Relaxed crystal structures

TlFe3Te3 (P63/m), relaxed in r2SCAN:
{"group": "P6_3/m", "cell": {"a": 9.475, "c": 4.231}, "sites": [["Tl", "2c", "1/3", "2/3", 0.25], ["Fe", "6h", 0.0199, 0.1582, 0.25], ["Te", "6h", 0.3481, 0.3024, 0.25]]}

FeRhTe (F-43m), relaxed in r2SCAN:
{"group": "F-43m", "cell": {"a": 6.082}, "sites": [["Fe", "4a", 0, 0, 0], ["Te", "4b", 0.5, 0.5, 0.5], ["Rh", "4c", 0.25, 0.25, 0.25]]}

Fe3GeTe (P-6m2), relaxed in r2SCAN:
{"group": "P-6m2", "cell": {"a": 4.127, "c": 5.442}, "sites": [["Fe", "2g", 0, 0, 0.2204], ["Fe", "1c", "1/3", "2/3", 0], ["Ge", "1e", "2/3", "1/3", 0], ["Te", "1d", "1/3", "2/3", 0.5]]}

FeTiTe2 (P-3m1), relaxed in r2SCAN:
{"group": "P-3m1", "cell": {"a": 4.174, "c": 5.949}, "sites": [["Ti", "1a", 0, 0, 0], ["Fe", "1b", 0, 0, 0.5], ["Te", "2d", "1/3", "2/3", 0.2614]]}

NiFeTe2 (P-3m1), relaxed in r2SCAN:
{"group": "P-3m1", "cell": {"a": 4.007, "c": 5.806}, "sites": [["Ni", "1a", 0, 0, 0], ["Fe", "1b", 0, 0, 0.5], ["Te", "2d", "1/3", "2/3", 0.2376]]}

FePd2Te (I4/mmm), relaxed in r2SCAN:
{"group": "I4/mmm", "cell": {"a": 4.037, "c": 8.113}, "sites": [["Fe", "2a", 0, 0, 0], ["Te", "2b", 0, 0, 0.5], ["Pd", "4d", 0, 0.5, 0.25]]}

PbFe3Te3 (P21/m), relaxed in r2SCAN:
{"group": "P2_1/m", "cell": {"a": 9.154, "b": 4.346, "c": 9.372, "beta": 118.87}, "sites": [["Pb", "2e", 0.1341, 0.25, 0.3201], ["Fe", "2e", 0.3527, 0.25, 0.8091], ["Fe", "2e", 0.4711, 0.25, 0.1586], ["Fe", "2e", 0.6378, 0.25, 0.0241], ["Te", "2e", 0.1363, 0.25, 0.936], ["Te", "2e", 0.572, 0.25, 0.6911], ["Te", "2e", 0.8114, 0.25, 0.38]]}

Fe3InTe3 (C2/m), relaxed in r2SCAN:
{"group": "C2/m", "cell": {"a": 9.302, "b": 16.583, "c": 4.282, "beta": 90.2}, "sites": [["Fe", "4i", 0.1437, 0, 0.2286], ["Fe", "8j", 0.0814, 0.0872, 0.7785], ["In", "4g", 0, 0.3365, 0], ["Te", "4i", 0.3296, 0, 0.7268], ["Te", "8j", 0.1705, 0.1701, 0.2728]]}
